Relaxed structures from a DFT study of Ga on Rh's site at the 1/2⟨110⟩ edge dislocation in Rh (Fm-3m)

They can include metastable forms and reference structures, such as a clean host or a free molecule. Learned potentials proposed many of the starting structures, and made any amorphous part.

The defect in the dipole's cell (GaRh743), relaxed in PBEsol with the first 504 atoms held:
744
Lattice="41.6992 0 0 0.0692 26.1953 2.3156 0 0 9.2623" pbc="T T T"
Rh 36.153 1.019 0.745
Rh 14 1.176 0.719
Rh 38.925 1.153 0.724
Rh 0.006 1.285 0.7
Rh 11.214 1.309 0.691
Rh 2.791 1.379 0.671
Rh 5.601 1.407 0.656
Rh 8.422 1.389 0.664
Rh 22.491 7.32 0.716
Rh 25.157 7.276 0.715
Rh 27.825 7.275 0.715
Rh 30.493 7.317 0.715
Rh 19.832 7.403 0.717
Rh 33.156 7.396 0.716
Rh 17.188 7.516 0.725
Rh 35.806 7.503 0.72
Rh 38.43 7.634 0.739
Rh 27.861 0.737 0.801
Rh 30.628 0.792 0.788
Rh 33.389 0.894 0.767
Rh 14.578 7.658 0.751
Rh 12.017 7.824 0.811
Rh 41.007 7.792 0.788
Rh 1.848 7.905 0.868
Rh 4.384 7.889 0.949
Rh 9.481 7.899 0.9
Rh 6.939 7.875 0.963
Rh 7.033 3.547 1.344
Rh 12.718 3.399 1.441
Rh 1.308 3.503 1.411
Rh 9.903 3.521 1.391
Rh 4.162 3.551 1.354
Rh 23.738 2.932 1.529
Rh 26.478 2.904 1.532
Rh 29.216 2.93 1.529
Rh 20.998 3.008 1.517
Rh 31.953 3.004 1.519
Rh 18.252 3.119 1.499
Rh 34.696 3.109 1.502
Rh 37.447 3.234 1.481
Rh 15.493 3.253 1.474
Rh 40.213 3.371 1.452
Rh 29.138 9.481 1.477
Rh 31.776 9.541 1.483
Rh 34.407 9.638 1.492
Rh 37.022 9.764 1.509
Rh 13.395 9.936 1.548
Rh 39.62 9.91 1.537
Rh 34.248 16.243 1.51
Rh 36.844 16.389 1.54
Rh 0.509 10.043 1.577
Rh 3.093 10.103 1.615
Rh 5.663 10.103 1.632
Rh 8.229 10.099 1.623
Rh 10.809 10.058 1.59
Rh 39.457 16.518 1.558
Rh 0.388 16.619 1.567
Rh 3.026 16.684 1.574
Rh 5.665 16.708 1.577
Rh 8.304 16.691 1.575
Rh 5.607 5.671 1.94
Rh 2.731 5.662 2.002
Rh 8.459 5.662 1.965
Rh 11.401 5.601 2.108
Rh 16.992 5.339 2.244
Rh 35.967 5.327 2.25
Rh 14.24 5.472 2.208
Rh 38.702 5.452 2.223
Rh 41.498 5.583 2.156
Rh 30.432 11.698 2.241
Rh 7.062 25.436 2.25
Rh 22.426 5.138 2.272
Rh 25.132 5.09 2.277
Rh 27.836 5.09 2.277
Rh 30.541 5.136 2.273
Rh 19.714 5.225 2.262
Rh 33.25 5.219 2.264
Rh 33.052 11.78 2.257
Rh 35.662 11.901 2.276
Rh 38.263 12.043 2.299
Rh 12.157 12.201 2.336
Rh 40.862 12.181 2.328
Rh 32.866 18.359 2.256
Rh 35.438 18.519 2.309
Rh 38.056 18.652 2.33
Rh 1.667 18.846 2.336
Rh 40.704 18.763 2.335
Rh 4.334 18.893 2.336
Rh 7.002 18.897 2.336
Rh 9.669 18.858 2.336
Rh 34.92 25 2.33
Rh 37.693 25.135 2.309
Rh 12.598 25.284 2.283
Rh 40.458 25.262 2.287
Rh 1.52 25.368 2.266
Rh 4.286 25.429 2.251
Rh 9.834 25.385 2.261
Rh 1.765 12.274 2.36
Rh 4.365 12.309 2.383
Rh 6.959 12.308 2.386
Rh 9.555 12.281 2.368
Rh 32.139 24.871 2.355
Rh 15.391 1.105 3.046
Rh 37.538 1.086 3.05
Rh 12.607 1.247 3.021
Rh 40.314 1.221 3.028
Rh 1.398 1.339 3
Rh 4.191 1.401 2.976
Rh 7.014 1.404 2.972
Rh 9.82 1.358 2.991
Rh 23.824 7.293 3.031
Rh 26.491 7.27 3.03
Rh 29.16 7.291 3.031
Rh 21.16 7.357 3.032
Rh 31.826 7.352 3.031
Rh 34.484 7.447 3.033
Rh 18.507 7.456 3.035
Rh 15.878 7.583 3.05
Rh 37.122 7.566 3.042
Rh 31.704 13.924 3.019
Rh 34.305 14.039 3.05
Rh 29.246 0.758 3.112
Rh 32.009 0.839 3.093
Rh 34.77 0.955 3.071
Rh 13.291 7.742 3.093
Rh 39.725 7.71 3.074
Rh 0.58 7.864 3.14
Rh 36.904 14.182 3.078
Rh 39.507 14.319 3.099
Rh 0.423 14.427 3.116
Rh 10.9 14.44 3.12
Rh 3.044 14.491 3.131
Rh 5.663 14.512 3.139
Rh 8.281 14.496 3.134
Rh 36.52 20.767 3.131
Rh 39.245 20.887 3.111
Rh 0.26 20.987 3.099
Rh 2.967 21.057 3.092
Rh 5.671 21.086 3.089
Rh 8.376 21.067 3.091
Rh 3.115 7.908 3.229
Rh 10.748 7.88 3.169
Rh 33.753 20.635 3.176
Rh 5.66 7.875 3.282
Rh 8.213 7.888 3.255
Rh 2.727 3.541 3.696
Rh 5.598 3.55 3.658
Rh 8.47 3.543 3.677
Rh 11.318 3.47 3.736
Rh 25.108 2.911 3.847
Rh 27.847 2.91 3.847
Rh 22.369 2.965 3.84
Rh 30.584 2.962 3.841
Rh 19.627 3.06 3.824
Rh 33.324 3.054 3.827
Rh 16.875 3.184 3.803
Rh 36.07 3.17 3.808
Rh 14.108 3.325 3.774
Rh 38.828 3.302 3.783
Rh 41.604 3.441 3.75
Rh 27.818 9.467 3.79
Rh 30.457 9.506 3.795
Rh 33.093 9.586 3.803
Rh 35.717 9.698 3.815
Rh 38.323 9.835 3.837
Rh 14.689 9.859 3.846
Rh 32.954 16.171 3.806
Rh 35.545 16.317 3.842
Rh 1.567 23.199 3.843
Rh 9.782 23.215 3.841
Rh 4.304 23.256 3.836
Rh 7.043 23.263 3.835
Rh 12.102 10.006 3.884
Rh 40.914 9.983 3.872
Rh 1.802 10.084 3.913
Rh 4.38 10.106 3.942
Rh 6.945 10.101 3.946
Rh 9.517 10.087 3.924
Rh 38.149 16.457 3.866
Rh 40.77 16.573 3.879
Rh 1.706 16.656 3.886
Rh 4.346 16.701 3.892
Rh 6.985 16.704 3.892
Rh 9.623 16.667 3.887
Rh 32.239 22.713 3.938
Rh 35.018 22.852 3.903
Rh 37.778 22.985 3.877
Rh 40.526 23.104 3.858
Rh 9.921 5.642 4.338
Rh 4.181 5.672 4.271
Rh 7.027 5.668 4.258
Rh 1.252 5.631 4.398
Rh 15.623 5.404 4.545
Rh 12.839 5.542 4.488
Rh 40.089 5.519 4.515
Rh 23.779 5.109 4.591
Rh 26.484 5.084 4.593
Rh 29.188 5.107 4.591
Rh 21.071 5.178 4.583
Rh 31.895 5.173 4.585
Rh 18.355 5.279 4.57
Rh 34.607 5.27 4.573
Rh 37.33 5.388 4.554
Rh 31.743 11.733 4.564
Rh 34.359 11.836 4.581
Rh 36.964 11.971 4.602
Rh 39.562 12.115 4.629
Rh 34.145 18.441 4.602
Rh 36.742 18.589 4.638
Rh 39.378 18.711 4.65
Rh 36.308 25.068 4.635
Rh 39.076 25.2 4.614
Rh 0.14 25.319 4.592
Rh 11.216 25.34 4.587
Rh 2.901 25.405 4.573
Rh 5.673 25.44 4.565
Rh 8.449 25.417 4.569
Rh 0.464 12.235 4.659
Rh 10.856 12.248 4.668
Rh 3.066 12.298 4.689
Rh 5.662 12.311 4.703
Rh 8.256 12.3 4.695
Rh 0.334 18.808 4.651
Rh 3 18.874 4.652
Rh 5.669 18.9 4.652
Rh 8.336 18.883 4.652
Rh 30.748 24.82 4.686
Rh 33.53 24.933 4.658
Rh 0.006 1.285 5.331
Rh 11.214 1.309 5.322
Rh 2.791 1.379 5.302
Rh 5.601 1.407 5.287
Rh 8.422 1.389 5.295
Rh 22.491 7.32 5.347
Rh 25.157 7.276 5.346
Rh 27.825 7.275 5.346
Rh 30.493 7.317 5.347
Rh 19.832 7.403 5.348
Rh 33.156 7.396 5.347
Rh 27.861 0.737 5.432
Rh 30.628 0.792 5.419
Rh 33.389 0.894 5.398
Rh 36.153 1.019 5.376
Rh 14 1.176 5.35
Rh 38.925 1.153 5.355
Rh 17.188 7.516 5.356
Rh 35.806 7.503 5.351
Rh 38.43 7.634 5.37
Rh 14.578 7.658 5.382
Rh 12.017 7.824 5.443
Rh 41.007 7.792 5.419
Rh 33.005 13.975 5.351
Rh 35.604 14.11 5.38
Rh 38.204 14.253 5.405
Rh 40.813 14.378 5.423
Rh 1.733 14.465 5.44
Rh 9.59 14.474 5.443
Rh 37.885 20.829 5.435
Rh 40.603 20.94 5.42
Rh 1.614 21.026 5.41
Rh 9.729 21.04 5.409
Rh 4.32 21.077 5.406
Rh 7.023 21.083 5.405
Rh 1.848 7.905 5.5
Rh 9.481 7.899 5.531
Rh 4.354 14.506 5.452
Rh 6.972 14.509 5.454
Rh 32.336 20.574 5.542
Rh 35.145 20.702 5.464
Rh 4.384 7.889 5.58
Rh 6.939 7.875 5.594
Rh 1.308 3.503 6.042
Rh 7.033 3.547 5.975
Rh 9.903 3.521 6.022
Rh 4.162 3.551 5.985
Rh 20.998 3.008 6.148
Rh 18.252 3.119 6.13
Rh 34.696 3.109 6.133
Rh 37.447 3.234 6.112
Rh 15.493 3.252 6.105
Rh 12.718 3.399 6.072
Rh 40.213 3.371 6.083
Rh 29.138 9.481 6.108
Rh 31.776 9.541 6.114
Rh 34.407 9.638 6.123
Rh 37.022 9.764 6.14
Rh 34.248 16.243 6.141
Rh 5.673 23.266 6.15
Rh 23.738 2.932 6.16
Rh 26.478 2.904 6.163
Rh 29.216 2.93 6.161
Rh 31.953 3.004 6.15
Rh 13.395 9.936 6.179
Rh 39.62 9.91 6.169
Rh 0.509 10.043 6.208
Rh 3.093 10.103 6.246
Rh 10.809 10.058 6.221
Rh 36.844 16.389 6.171
Rh 39.457 16.518 6.189
Rh 0.388 16.619 6.198
Rh 3.026 16.684 6.205
Rh 5.665 16.708 6.208
Rh 8.304 16.691 6.206
Rh 33.633 22.782 6.235
Rh 36.4 22.92 6.205
Rh 39.153 23.047 6.183
Rh 0.198 23.155 6.166
Rh 2.935 23.233 6.154
Rh 8.413 23.245 6.153
Rh 11.152 23.174 6.163
Rh 5.663 10.103 6.263
Rh 8.229 10.099 6.254
Rh 2.731 5.662 6.633
Rh 5.607 5.671 6.571
Rh 8.459 5.662 6.597
Rh 11.401 5.601 6.739
Rh 14.24 5.472 6.839
Rh 41.498 5.583 6.787
Rh 22.426 5.138 6.903
Rh 25.132 5.09 6.908
Rh 27.836 5.09 6.908
Rh 30.541 5.136 6.904
Rh 19.714 5.225 6.893
Rh 33.25 5.219 6.895
Rh 16.992 5.339 6.875
Rh 35.967 5.327 6.881
Rh 38.702 5.452 6.854
Rh 30.432 11.698 6.872
Rh 33.052 11.78 6.888
Rh 35.662 11.901 6.907
Rh 38.263 12.043 6.93
Rh 32.866 18.359 6.887
Rh 35.438 18.519 6.94
Rh 37.693 25.135 6.94
Rh 12.598 25.284 6.914
Rh 40.458 25.262 6.919
Rh 1.52 25.368 6.897
Rh 4.286 25.429 6.883
Rh 7.062 25.436 6.881
Rh 9.834 25.385 6.892
Rh 12.157 12.201 6.967
Rh 40.862 12.181 6.959
Rh 1.765 12.274 6.991
Rh 4.365 12.309 7.014
Rh 6.959 12.308 7.017
Rh 9.555 12.281 6.999
Rh 38.056 18.652 6.961
Rh 1.667 18.846 6.967
Rh 40.704 18.763 6.967
Rh 4.334 18.893 6.967
Rh 7.002 18.897 6.967
Rh 9.669 18.858 6.967
Rh 32.139 24.871 6.986
Rh 34.92 25 6.961
Rh 1.398 1.339 7.631
Rh 4.191 1.401 7.607
Rh 7.014 1.404 7.603
Rh 9.82 1.358 7.622
Rh 31.704 13.924 7.65
Rh 29.246 0.758 7.742
Rh 32.009 0.839 7.724
Rh 34.77 0.955 7.702
Rh 15.391 1.105 7.677
Rh 37.538 1.086 7.681
Rh 12.607 1.247 7.652
Rh 40.314 1.221 7.659
Rh 23.824 7.293 7.662
Rh 26.491 7.27 7.661
Rh 29.16 7.291 7.662
Rh 21.16 7.357 7.663
Rh 31.826 7.352 7.662
Rh 34.484 7.447 7.663
Rh 18.507 7.456 7.666
Rh 15.878 7.583 7.681
Rh 37.122 7.566 7.673
Rh 13.291 7.742 7.723
Rh 39.725 7.71 7.705
Rh 34.305 14.039 7.682
Rh 36.904 14.182 7.709
Rh 39.507 14.319 7.73
Rh 0.423 14.427 7.747
Rh 39.245 20.887 7.742
Rh 0.26 20.987 7.73
Rh 2.967 21.057 7.723
Rh 5.671 21.086 7.721
Rh 8.376 21.067 7.722
Rh 0.58 7.864 7.771
Rh 10.748 7.88 7.8
Rh 10.9 14.44 7.751
Rh 3.044 14.491 7.762
Rh 5.663 14.512 7.77
Rh 8.281 14.496 7.765
Rh 33.753 20.635 7.808
Rh 36.52 20.767 7.763
Rh 3.115 7.909 7.86
Rh 5.66 7.875 7.913
Rh 8.213 7.888 7.885
Rh 2.727 3.541 8.327
Rh 5.598 3.55 8.288
Rh 8.47 3.543 8.308
Rh 16.874 3.183 8.434
Rh 36.07 3.17 8.439
Rh 14.108 3.325 8.405
Rh 38.828 3.302 8.414
Rh 41.604 3.441 8.381
Rh 11.318 3.469 8.366
Rh 27.818 9.467 8.421
Rh 30.457 9.506 8.426
Rh 33.093 9.586 8.434
Rh 35.717 9.698 8.446
Rh 32.954 16.171 8.437
Rh 25.108 2.911 8.478
Rh 27.847 2.91 8.478
Rh 22.369 2.965 8.471
Rh 30.584 2.962 8.472
Rh 19.627 3.06 8.455
Rh 33.324 3.054 8.457
Rh 38.323 9.835 8.468
Rh 14.689 9.859 8.477
Rh 12.102 10.006 8.515
Rh 40.914 9.983 8.503
Rh 1.802 10.084 8.544
Rh 35.545 16.317 8.473
Rh 38.149 16.457 8.497
Rh 40.77 16.573 8.51
Rh 1.706 16.656 8.517
Rh 4.346 16.701 8.523
Rh 6.985 16.704 8.523
Rh 9.623 16.667 8.518
Rh 35.018 22.852 8.534
Rh 37.778 22.985 8.508
Rh 40.526 23.104 8.489
Rh 1.567 23.199 8.474
Rh 9.782 23.215 8.472
Rh 4.304 23.256 8.467
Rh 7.043 23.263 8.466
Rh 4.38 10.106 8.573
Rh 6.945 10.101 8.577
Rh 9.517 10.087 8.555
Rh 32.239 22.713 8.569
Rh 4.181 5.672 8.902
Rh 7.027 5.668 8.889
Rh 1.251 5.631 9.029
Rh 9.921 5.642 8.969
Rh 12.839 5.542 9.119
Rh 40.089 5.519 9.145
Rh 23.779 5.109 9.221
Rh 26.484 5.084 9.224
Rh 29.188 5.107 9.222
Rh 21.071 5.178 9.214
Rh 31.895 5.173 9.216
Rh 18.355 5.279 9.201
Rh 34.607 5.27 9.204
Rh 15.623 5.404 9.176
Rh 37.33 5.388 9.185
Rh 31.743 11.733 9.195
Rh 34.359 11.836 9.212
Rh 36.964 11.971 9.233
Rh 34.145 18.441 9.233
Rh 39.076 25.2 9.245
Rh 0.14 25.319 9.223
Rh 11.216 25.34 9.218
Rh 2.901 25.405 9.204
Rh 5.673 25.44 9.196
Rh 8.449 25.417 9.2
Rh 39.562 12.115 9.259
Rh 0.464 12.235 9.29
Rh 10.856 12.248 9.299
Rh 3.066 12.298 9.32
Rh 5.662 12.311 9.334
Rh 8.256 12.3 9.326
Rh 36.742 18.589 9.269
Rh 39.378 18.711 9.28
Rh 0.334 18.808 9.282
Rh 3 18.874 9.282
Rh 5.669 18.9 9.283
Rh 8.336 18.883 9.282
Rh 30.748 24.82 9.317
Rh 33.53 24.933 9.288
Rh 36.308 25.068 9.266
Rh 33.005 13.975 9.982
Rh 35.604 14.11 10.011
Rh 38.204 14.253 10.035
Rh 1.614 21.026 10.041
Rh 9.729 21.04 10.04
Rh 4.32 21.078 10.036
Rh 7.023 21.083 10.036
Rh 40.813 14.378 10.054
Rh 1.733 14.465 10.071
Rh 4.354 14.506 10.083
Rh 6.972 14.509 10.085
Rh 9.59 14.474 10.074
Rh 35.145 20.702 10.095
Rh 37.885 20.829 10.066
Rh 40.603 20.94 10.051
Rh 32.336 20.574 10.173
Rh 36.4 22.92 10.836
Rh 39.153 23.047 10.813
Rh 0.198 23.155 10.796
Rh 2.935 23.233 10.785
Rh 8.413 23.245 10.784
Rh 11.152 23.174 10.794
Rh 5.673 23.266 10.781
Rh 33.633 22.782 10.866
Rh 16.783 1.031 0.742
Rh 25.085 0.739 0.801
Rh 22.315 0.794 0.79
Rh 19.55 0.899 0.767
Rh 23.927 16.086 1.422
Rh 29.073 16.067 1.43
Rh 21.224 9.547 1.483
Rh 23.86 9.484 1.476
Rh 26.499 9.464 1.473
Rh 18.596 9.647 1.495
Rh 15.986 9.781 1.515
Rh 21.351 16.116 1.469
Rh 31.659 16.116 1.468
Rh 18.772 16.245 1.508
Rh 16.179 16.406 1.539
Rh 13.568 16.535 1.559
Rh 10.94 16.633 1.568
Rh 22.661 18.293 2.124
Rh 25.214 18.306 2.074
Rh 27.783 18.285 2.091
Rh 22.576 11.702 2.238
Rh 25.194 11.666 2.227
Rh 27.811 11.663 2.228
Rh 30.325 18.261 2.168
Rh 19.957 11.783 2.257
Rh 17.35 11.913 2.278
Rh 14.753 12.064 2.305
Rh 20.126 18.335 2.288
Rh 17.585 18.53 2.314
Rh 14.973 18.669 2.335
Rh 12.329 18.78 2.336
Rh 18.155 25.003 2.328
Rh 15.37 25.153 2.306
Rh 23.728 24.79 2.387
Rh 26.547 24.768 2.397
Rh 29.356 24.786 2.383
Rh 20.938 24.872 2.359
Rh 21.31 13.923 3.02
Rh 23.909 13.879 2.985
Rh 26.504 13.863 2.976
Rh 29.101 13.87 2.989
Rh 26.475 0.732 3.118
Rh 20.934 0.841 3.094
Rh 23.699 0.76 3.112
Rh 18.167 0.964 3.07
Rh 18.711 14.044 3.05
Rh 16.115 14.198 3.079
Rh 13.513 14.338 3.102
Rh 16.53 20.782 3.138
Rh 13.799 20.906 3.113
Rh 11.085 21.004 3.098
Rh 19.311 20.639 3.19
Rh 22.221 20.539 3.337
Rh 30.874 20.53 3.303
Rh 25.128 20.51 3.414
Rh 27.961 20.499 3.412
Rh 25.221 16.075 3.729
Rh 27.788 16.067 3.733
Rh 22.541 9.51 3.795
Rh 25.179 9.469 3.789
Rh 19.909 9.592 3.804
Rh 17.289 9.711 3.819
Rh 22.649 16.093 3.757
Rh 30.367 16.08 3.763
Rh 20.063 16.167 3.811
Rh 17.476 16.327 3.843
Rh 14.876 16.473 3.868
Rh 12.256 16.589 3.88
Rh 20.829 22.713 3.942
Rh 18.04 22.861 3.908
Rh 15.276 23.003 3.878
Rh 12.524 23.124 3.856
Rh 23.677 22.634 3.999
Rh 26.548 22.626 4.025
Rh 29.411 22.626 3.993
Rh 23.957 18.29 4.408
Rh 26.511 18.301 4.384
Rh 29.059 18.265 4.439
Rh 23.886 11.679 4.546
Rh 26.503 11.659 4.541
Rh 29.121 11.676 4.549
Rh 21.417 18.297 4.512
Rh 31.595 18.293 4.531
Rh 21.266 11.742 4.561
Rh 18.651 11.843 4.582
Rh 16.051 11.987 4.606
Rh 13.456 12.138 4.636
Rh 18.872 18.445 4.606
Rh 16.284 18.603 4.643
Rh 13.654 18.728 4.65
Rh 16.758 25.082 4.634
Rh 13.983 25.221 4.61
Rh 11 18.823 4.652
Rh 22.329 24.818 4.693
Rh 25.132 24.772 4.71
Rh 27.955 24.769 4.708
Rh 19.542 24.937 4.659
Rh 22.611 13.895 5.317
Rh 25.209 13.867 5.292
Rh 27.802 13.862 5.296
Rh 30.402 13.89 5.318
Rh 25.086 0.74 5.432
Rh 22.315 0.795 5.42
Rh 19.552 0.899 5.398
Rh 16.781 1.033 5.374
Rh 20.008 13.978 5.353
Rh 17.412 14.123 5.38
Rh 14.816 14.272 5.407
Rh 12.208 14.395 5.426
Rh 15.162 20.847 5.439
Rh 12.441 20.959 5.421
Rh 17.911 20.714 5.477
Rh 20.745 20.58 5.56
Rh 23.692 20.514 5.702
Rh 26.537 20.502 5.738
Rh 29.401 20.505 5.691
Rh 26.506 16.072 6.045
Rh 21.224 9.547 6.114
Rh 23.861 9.485 6.107
Rh 26.498 9.466 6.105
Rh 18.596 9.647 6.126
Rh 15.988 9.784 6.147
Rh 21.359 16.119 6.095
Rh 23.942 16.069 6.058
Rh 29.076 16.067 6.061
Rh 31.66 16.116 6.099
Rh 18.774 16.25 6.147
Rh 16.183 16.406 6.176
Rh 13.57 16.536 6.19
Rh 10.941 16.634 6.199
Rh 19.436 22.784 6.242
Rh 16.658 22.934 6.207
Rh 13.899 23.067 6.182
Rh 25.111 22.63 6.335
Rh 27.978 22.621 6.332
Rh 22.246 22.657 6.287
Rh 30.834 22.656 6.278
Rh 22.702 18.264 6.735
Rh 25.228 18.3 6.703
Rh 27.788 18.288 6.718
Rh 30.327 18.262 6.8
Rh 22.575 11.701 6.869
Rh 25.191 11.671 6.859
Rh 27.811 11.665 6.86
Rh 19.959 11.78 6.888
Rh 17.352 11.918 6.911
Rh 14.754 12.064 6.936
Rh 20.18 18.36 6.885
Rh 17.607 18.53 6.944
Rh 15.369 25.153 6.938
Rh 14.979 18.669 6.96
Rh 12.332 18.78 6.967
Rh 23.726 24.79 7.018
Rh 26.544 24.767 7.027
Rh 29.356 24.786 7.014
Rh 20.935 24.872 6.991
Rh 18.15 25.008 6.962
Rh 21.309 13.932 7.648
Rh 23.912 13.873 7.618
Rh 26.504 13.866 7.608
Rh 29.1 13.871 7.62
Rh 26.475 0.733 7.749
Rh 20.934 0.842 7.725
Rh 23.698 0.761 7.744
Rh 18.169 0.963 7.701
Rh 18.707 14.034 7.678
Rh 16.114 14.199 7.711
Rh 13.513 14.338 7.732
Rh 13.802 20.906 7.744
Rh 11.085 21.004 7.73
Rh 19.313 20.637 7.82
Rh 16.534 20.78 7.769
Rh 30.876 20.531 7.934
Rh 22.253 20.526 7.962
Rh 25.117 20.509 8.046
Rh 27.957 20.5 8.043
Rh 22.541 9.511 8.426
Rh 25.179 9.47 8.42
Rh 19.909 9.592 8.436
Rh 22.642 16.093 8.386
Rh 25.216 16.085 8.363
Rh 27.787 16.067 8.364
Rh 30.365 16.082 8.394
Rh 20.065 16.155 8.437
Rh 17.289 9.71 8.45
Rh 17.483 16.333 8.474
Rh 14.878 16.473 8.498
Rh 12.257 16.59 8.511
Rh 18.047 22.859 8.539
Rh 15.278 23.002 8.509
Rh 12.525 23.124 8.487
Rh 23.683 22.642 8.638
Rh 29.412 22.625 8.623
Rh 20.843 22.7 8.578
Rh 26.543 22.626 8.655
Rh 23.918 18.309 9.044
Rh 26.5 18.301 9.018
Ga 21.415 18.327 9.137
Rh 29.047 18.266 9.069
Rh 21.265 11.742 9.194
Rh 23.885 11.679 9.179
Rh 26.502 11.661 9.173
Rh 29.121 11.676 9.181
Rh 18.651 11.841 9.215
Rh 16.05 11.986 9.238
Rh 31.591 18.294 9.162
Rh 18.914 18.449 9.246
Rh 13.983 25.221 9.241
Rh 13.455 12.137 9.267
Rh 16.295 18.604 9.272
Rh 13.667 18.728 9.282
Rh 11.004 18.824 9.283
Rh 22.328 24.822 9.321
Rh 25.135 24.776 9.342
Rh 27.954 24.769 9.338
Rh 19.546 24.935 9.289
Rh 16.758 25.082 9.265
Rh 22.609 13.898 9.946
Rh 25.205 13.871 9.924
Rh 27.8 13.864 9.927
Rh 30.401 13.89 9.949
Rh 20.009 13.978 9.98
Rh 17.413 14.122 10.01
Rh 14.816 14.271 10.038
Rh 12.207 14.395 10.057
Rh 17.913 20.712 10.106
Rh 15.165 20.847 10.07
Rh 12.442 20.958 10.051
Rh 20.744 20.556 10.202
Rh 23.698 20.528 10.347
Rh 29.403 20.505 10.321
Rh 26.54 20.502 10.368
Rh 26.5 16.077 10.674
Rh 16.657 22.933 10.838
Rh 13.899 23.066 10.813
Rh 22.245 22.658 10.916
Rh 30.834 22.656 10.909
Rh 19.435 22.783 10.871
Rh 25.12 22.632 10.969
Rh 27.978 22.622 10.961
